Relaxed structures: R-3m SrSn2As2(0001) on P63/mmc InSe(0001)

1 cell of SrSn2As2(0001) on 1 of InSe(0001), with [2-1-10] along [11-20]; the film is strained by −4.8% and −4.8% in the plane and +5.5% along its normal. The learned potential PET-MAD placed the film on the substrate, for up to three pairs of terminations. DFT then relaxed up to 6 Å on each side of the interface, with the rest of the substrate held and the rest of the film rigid, and the same atoms of each slab alone.

The interface (4 As, 6 In, 6 Se, 4 Sn and 2 Sr atoms), relaxed in r2SCAN+rVV10:
22
Lattice="4.0256 0 0 -2.0128 3.4863 0 0 0 56" pbc="T T F"
Se 0.006 2.33 7.189
In 2.019 1.17 8.459
In 2.013 1.162 11.257
Se 0 2.324 12.524
Se 2.013 1.162 15.653
In 0 2.324 16.921
In 0 2.324 19.712
Se 2.013 1.162 20.98
Se 0 2.324 24.109
In 2.013 1.161 25.367
In 2.014 1.149 28.159
Se 0.001 2.311 29.44
Sn 2.023 3.458 32.469
As 2.022 1.133 33.922
Sr 0.006 2.297 35.941
As 2.018 3.459 37.998
Sn 2.016 1.136 39.433
Sn 0.004 2.297 41.822
As 2.017 3.459 43.255
Sr 2.015 1.134 45.321
As 0.001 2.299 47.335
Sn 2.016 3.46 48.8

The strained slab of R-3m SrSn2As2(0001) alone (4 As, 4 Sn and 2 Sr atoms), relaxed in r2SCAN+rVV10:
10
Lattice="4.0256 0 0 -2.0128 3.4863 0 0 0 30.24" pbc="T T F"
Sn 2.025 3.452 6.954
As 2.025 1.127 8.406
Sr 0.009 2.29 10.45
As 2.023 3.451 12.493
Sn 2.022 1.128 13.928
Sn 0.01 2.289 16.317
As 2.023 3.451 17.75
Sr 2.02 1.126 19.815
As 0.006 2.291 21.829
Sn 2.021 3.452 23.295
